Relaxed structures from a DFT study of one Cr atom on free-standing monolayer h-BN with a Stone-Wales defect

They can include metastable forms and reference structures, such as a clean host or a free molecule. Learned potentials proposed many of the starting structures, and made any amorphous part.

A slab (36 B, 1 Cr and 36 N atoms, net moment 2 μB), relaxed in r2SCAN+rVV10:
73
Lattice="14.9964 0 0 -7.4982 12.9873 0 0 0 14" pbc="T T F"
Cr 14.816 0.141 5.685
N 5.603 3.96 5.945
B 4.352 4.682 5.946
B 6.855 4.678 5.934
N 4.345 6.123 5.913
N 6.852 6.122 5.925
B 5.596 6.835 5.916
N 5.589 8.275 5.946
B 11.862 0.335 6.007
B 9.349 0.351 6.028
N 6.854 1.798 6.034
N 9.358 1.795 5.998
N 11.869 1.789 6.011
B 5.607 2.521 6.046
B 8.109 2.515 5.991
B 10.619 2.51 6.008
N 3.103 3.97 6.014
N 8.106 3.959 5.96
N 10.606 3.959 6.027
B 9.357 4.678 6.001
N 1.846 6.143 6.027
N 9.351 6.125 6.035
B 3.094 6.848 5.964
B 8.101 6.839 6.015
N 3.083 8.285 5.978
B 1.834 9.014 6.036
B 4.329 8.992 5.998
N 1.829 10.454 6.043
B 3.08 11.171 6.041
N 5.561 12.543 5.989
N 3.094 12.612 6.033
B 6.848 0.357 6.095
N -0.605 1.891 6.132
B 13.12 2.528 6.091
N -1.897 3.981 6.133
B 1.858 4.708 6.088
B 11.85 4.691 6.09
N -3.155 6.138 6.116
N -0.659 6.149 6.123
B -1.91 6.865 6.142
B 0.592 6.861 6.081
B 10.594 6.853 6.114
N 0.584 8.302 6.082
N 8.096 8.283 6.119
B -0.665 9.024 6.15
B 6.834 8.974 6.084
N 4.314 10.421 6.068
B 5.548 11.142 6.137
B 0.584 11.181 6.088
N 0.595 12.622 6.062
N 4.36 1.806 6.189
B 3.115 2.538 6.172
N 0.615 4.013 6.208
B -0.651 4.707 6.155
N -4.409 8.299 6.21
N -1.918 8.311 6.185
N -0.67 10.465 6.164
N -1.901 12.627 6.212
B 4.364 0.366 6.35
B 0.615 2.581 6.295
B -3.166 9.032 6.266
B 9.341 9.006 6.283
N 6.815 10.406 6.296
B -1.915 11.188 6.263
N 1.875 1.831 6.418
N -3.177 10.478 6.383
N -5.673 10.435 6.586
B -4.413 11.206 6.61
N -4.359 12.662 6.706
B 8.003 10.978 6.847
B 2.072 0.583 7.157
B -6.935 12.321 7.806
N 1.249 0.294 8.315

A slab (36 B, 1 Cr and 36 N atoms, net moment 4 μB), relaxed in r2SCAN+rVV10:
73
Lattice="14.9964 0 0 -7.4982 12.9873 0 0 0 14" pbc="T T F"
Cr -6.693 12.53 5.27
N 6.783 10.263 7.066
B 5.542 11.018 7.175
B 6.831 8.874 7.317
N 4.292 10.363 7.308
B 7.944 11.09 7.272
N 5.67 12.449 7.316
N 5.578 8.199 7.475
N 8.114 8.23 7.503
B 4.326 8.939 7.491
B 3.092 11.147 7.512
B 7.125 12.57 7.457
B 11.982 0.279 7.593
B 9.326 9.016 7.608
N -5.74 10.487 7.571
N 3.169 12.594 7.594
B 8.146 6.802 7.709
N 1.829 10.462 7.677
B 9.41 0.334 7.77
N 6.894 6.094 7.819
N 9.405 6.093 7.833
B 5.626 6.806 7.782
N -4.412 8.307 7.801
N 3.086 8.28 7.767
B 1.838 9.025 7.81
B 0.581 11.195 7.792
B -4.529 11.267 7.841
N 0.616 12.635 7.822
N 12.027 1.724 7.864
N 9.451 1.772 7.879
B 10.739 2.464 7.906
B 9.438 4.647 7.921
B 10.633 6.846 7.879
B -3.192 9.07 7.893
N -3.241 10.533 7.893
N -0.693 10.501 7.882
B -1.961 11.228 7.925
B 6.852 0.369 7.963
B 8.186 2.497 7.974
N 8.179 3.939 7.97
N 10.704 3.918 7.968
B 6.92 4.667 8.002
N -3.108 6.123 8.033
N -1.929 8.344 8.001
N 0.586 8.336 8.005
B -0.675 9.059 7.963
N -1.948 12.671 7.996
N 0.288 0.628 8.067
N 6.908 1.805 8.051
B 13.28 2.453 8.122
B 11.941 4.659 8.073
N 4.387 6.146 8.066
B -1.891 6.895 8.102
B 3.13 6.878 8.06
N -4.558 12.735 8.068
B 4.284 0.414 8.151
B 5.668 2.536 8.214
N -1.79 3.933 8.233
N 5.669 3.98 8.205
B 0.615 6.911 8.221
B 1.761 0.663 8.284
N -0.355 1.896 8.328
B 4.429 4.736 8.302
N -0.637 6.192 8.282
N 1.888 6.216 8.335
N 4.4 1.848 8.35
B -0.601 4.753 8.419
B 3.223 2.644 8.601
N 3.194 4.077 8.595
B 1.931 4.809 8.584
N 1.978 1.993 8.73
B 0.747 2.728 8.663
N 0.67 4.133 8.705

A slab (36 B, 1 Cr and 36 N atoms, net moment 2 μB), relaxed in r2SCAN+rVV10:
73
Lattice="14.9964 0 0 -7.4982 12.9873 0 0 0 14" pbc="T T F"
B -6.996 12.683 5.681
Cr 13.764 0.706 6.014
N -6.588 12.455 6.974
N -0.68 1.997 7.256
N 5.426 12.57 7.259
B 1.961 0.347 7.543
B 8.173 11.106 7.544
N 1.861 1.791 7.596
B 0.592 2.558 7.566
N 6.873 10.471 7.597
B 5.575 11.188 7.567
B 11.801 0.345 7.701
B 13.094 2.587 7.7
N 11.842 1.816 7.764
B 3.099 2.521 7.88
N 0.612 3.974 7.918
B 6.86 9.034 7.88
N 4.358 10.462 7.918
N 4.35 1.807 8.04
B 10.605 2.53 8.013
N -1.903 3.993 8.038
N 3.104 3.964 7.974
B 1.856 4.692 8.012
N 5.612 8.309 7.974
N 8.104 8.307 8.04
B 4.358 9.026 8.012
N -5.627 10.448 7.986
N -4.369 12.628 7.985
N 3.084 12.63 8.039
B 4.369 0.368 8.115
N 9.353 1.811 8.123
B 5.602 2.531 8.12
N 5.603 3.973 8.095
N 10.602 3.973 8.123
B -0.64 4.695 8.052
B 4.353 4.691 8.056
B 6.853 4.696 8.124
N 1.859 6.134 8.13
N 4.357 6.137 8.079
N 6.855 6.14 8.096
B 3.108 6.858 8.116
B 5.607 6.864 8.056
B 8.102 6.862 8.121
N 3.111 8.302 8.13
B 9.359 9.011 8.115
B -4.377 11.18 8.07
B 3.107 11.186 8.053
B 6.856 0.368 8.248
B 9.348 0.366 8.155
N 6.851 1.81 8.199
B 8.104 2.532 8.169
N 8.102 3.975 8.157
B 9.353 4.694 8.17
B 11.85 4.701 8.155
N -0.639 6.134 8.204
N 9.351 6.14 8.199
B 0.611 6.856 8.202
B 10.603 6.857 8.248
B 1.861 9.022 8.202
N 1.862 10.465 8.204
N -3.144 6.14 8.26
B -1.889 6.855 8.271
N -4.392 8.3 8.256
N -1.89 8.3 8.319
N 0.611 8.3 8.262
B -3.14 9.02 8.286
B -0.638 9.021 8.306
N -3.141 10.466 8.251
N -0.64 10.466 8.319
B -1.888 11.189 8.286
B 0.612 11.188 8.271
N -1.891 12.633 8.256
N 0.604 12.632 8.26

A slab (36 B, 1 Cr and 36 N atoms, net moment 4 μB), relaxed in r2SCAN+rVV10:
73
Lattice="14.9964 0 0 -7.4982 12.9873 0 0 0 14" pbc="T T F"
B 1.86 0.378 5.691
B 4.355 0.375 5.684
B 6.853 0.374 5.693
B 9.351 0.374 5.698
B 11.848 0.375 5.694
B 14.343 0.378 5.696
N -0.647 1.819 5.692
N 1.854 1.819 5.685
N 4.353 1.817 5.688
N 6.852 1.817 5.697
N 9.351 1.817 5.704
N 11.85 1.817 5.702
B 0.604 2.541 5.693
B 3.105 2.54 5.688
B 5.603 2.539 5.694
B 8.102 2.539 5.702
B 10.6 2.539 5.706
B 13.099 2.54 5.701
N -1.896 3.982 5.703
N 0.604 3.982 5.696
N 3.103 3.982 5.69
N 5.603 3.982 5.693
N 8.102 3.981 5.7
N 10.601 3.982 5.706
B -0.647 4.704 5.7
B 1.854 4.704 5.693
B 4.353 4.703 5.69
B 6.852 4.703 5.694
B 9.351 4.703 5.701
B 11.85 4.703 5.704
N -3.146 6.146 5.698
N -0.646 6.146 5.698
N 1.853 6.146 5.692
N 4.353 6.146 5.686
N 6.852 6.146 5.687
N 9.351 6.146 5.693
B -1.896 6.867 5.696
B 0.604 6.868 5.694
B 3.103 6.867 5.688
B 5.602 6.867 5.684
B 8.102 6.867 5.686
B 10.601 6.867 5.692
N -4.395 8.31 5.682
N -1.896 8.31 5.689
N 0.604 8.311 5.69
N 3.103 8.31 5.684
N 5.602 8.31 5.677
N 8.102 8.31 5.677
B -3.145 9.031 5.683
B -0.646 9.032 5.689
B 1.853 9.032 5.688
B 4.352 9.031 5.68
B 6.851 9.029 5.675
B 9.352 9.029 5.676
N -5.644 10.474 5.671
N -3.145 10.475 5.678
N -0.646 10.475 5.687
N 1.853 10.475 5.688
N 4.352 10.475 5.68
N 6.851 10.474 5.672
B -4.393 11.195 5.676
B -1.895 11.197 5.684
B 0.603 11.197 5.69
B 3.102 11.197 5.687
B 5.6 11.195 5.68
B 8.102 11.188 5.685
N -6.895 12.64 5.705
N -4.394 12.639 5.676
N -1.895 12.64 5.685
N 0.604 12.64 5.694
N 3.102 12.64 5.693
N 5.6 12.639 5.684
Cr -6.886 12.622 8.329

A slab (36 B, 1 Cr and 36 N atoms, net moment 2 μB), relaxed in r2SCAN+rVV10:
73
Lattice="14.9964 0 0 -7.4982 12.9873 0 0 0 14" pbc="T T F"
N 6.813 10.35 5.485
N 8.111 8.257 5.632
B 6.839 8.928 5.558
N 5.589 8.232 5.651
B 4.351 8.979 5.735
B 9.337 9.031 5.734
B 8.004 11.129 5.656
N 6.868 6.094 5.832
B 5.606 6.804 5.784
B 8.12 6.818 5.772
N -4.407 8.314 5.844
N 3.099 8.283 5.82
N 4.349 10.422 5.807
N -5.69 10.494 5.789
B 5.605 11.101 5.793
N 4.356 6.105 5.899
N 9.372 6.109 5.883
B 3.11 6.843 5.887
B 10.605 6.863 5.883
N -1.908 8.33 5.949
N 0.603 8.32 5.938
B 1.859 9.026 5.912
B -3.167 9.053 5.946
B 6.877 4.661 6.009
B 9.386 4.665 6.03
N 1.859 6.145 5.979
N -3.14 6.151 5.955
N -0.641 6.167 6.014
B -1.896 6.883 5.961
B 0.61 6.877 5.968
B -0.652 9.043 5.987
N 1.868 10.47 5.999
B 3.135 11.175 6.001
N 8.134 3.945 6.082
N 10.641 3.95 6.143
N 5.622 3.952 6.128
B 4.368 4.676 6.085
B 11.87 4.709 6.086
N -3.19 10.499 6.076
N -0.654 10.483 6.079
B -4.465 11.222 6.133
B 0.615 11.189 6.1
B 9.426 0.343 6.217
B 6.873 0.355 6.249
N 9.412 1.786 6.239
B 8.146 2.505 6.192
N -1.878 4.017 6.229
B -0.629 4.736 6.192
B 1.872 4.717 6.174
B -1.918 11.199 6.155
N 5.771 12.492 6.206
N 0.645 12.626 6.199
N 3.208 12.613 6.18
B 12.018 0.318 6.304
N 6.881 1.795 6.251
B 5.621 2.515 6.267
B 10.675 2.499 6.27
N 0.627 4.031 6.333
N 3.119 3.984 6.251
N -1.904 12.637 6.272
B 4.329 0.365 6.402
N 4.36 1.812 6.42
N 11.947 1.783 6.446
B 7.298 12.492 6.354
B 3.118 2.561 6.488
N -4.455 12.645 6.494
B 13.138 2.622 6.618
N 1.879 1.891 6.818
B 0.621 2.664 6.804
B 1.867 0.436 6.925
N -0.652 2.138 7.198
N -6.882 12.857 7.453
Cr 14.406 0.818 8.515

A slab (36 B and 36 N atoms), relaxed in r2SCAN+rVV10:
72
Lattice="14.9964 0 0 -7.4982 12.9873 0 0 0 14" pbc="T T F"
B 1.874 0.38 6.972
B 4.373 0.38 6.992
B 6.872 0.38 7.014
B 9.372 0.38 7.014
B 11.871 0.38 6.993
B 14.371 0.38 6.972
N -0.626 1.823 6.977
N 1.874 1.823 6.977
N 4.373 1.823 6.999
N 6.872 1.823 7.022
N 9.372 1.823 7.023
N 11.871 1.823 7
B 0.624 2.545 6.981
B 3.123 2.545 6.992
B 5.623 2.545 7.016
B 8.122 2.545 7.028
B 10.621 2.545 7.016
B 13.121 2.545 6.993
N -1.875 3.988 7.003
N 0.624 3.988 6.993
N 3.123 3.988 7.003
N 5.623 3.988 7.023
N 8.122 3.988 7.033
N 10.621 3.988 7.023
B -0.626 4.71 7.001
B 1.874 4.71 7.001
B 4.373 4.71 7.015
B 6.872 4.71 7.029
B 9.372 4.71 7.029
B 11.871 4.71 7.015
N -3.125 6.153 7.016
N -0.626 6.153 7.009
N 1.874 6.153 7.009
N 4.373 6.153 7.017
N 6.872 6.153 7.024
N 9.372 6.153 7.024
B -1.876 6.874 7.012
B 0.624 6.874 7.01
B 3.123 6.874 7.012
B 5.623 6.874 7.016
B 8.122 6.874 7.017
B 10.622 6.874 7.015
N -4.375 8.317 7.004
N -1.876 8.317 7.009
N 0.624 8.317 7.013
N 3.123 8.317 7.01
N 5.623 8.317 7.004
N 8.122 8.317 7.001
B -3.125 9.039 7.002
B -0.626 9.039 7.01
B 1.874 9.039 7.011
B 4.373 9.039 7.002
B 6.872 9.039 6.994
B 9.372 9.039 6.994
N -5.625 10.482 6.978
N -3.125 10.482 6.993
N -0.626 10.482 7.009
N 1.874 10.482 7.009
N 4.373 10.482 6.994
N 6.872 10.482 6.978
B -4.375 11.203 6.982
B -1.876 11.203 7.001
B 0.624 11.203 7.012
B 3.123 11.203 7.002
B 5.623 11.203 6.982
B 8.122 11.203 6.973
N -6.874 12.646 6.967
N -4.375 12.646 6.977
N -1.876 12.646 7.002
N 0.624 12.646 7.016
N 3.123 12.646 7.003
N 5.623 12.646 6.978
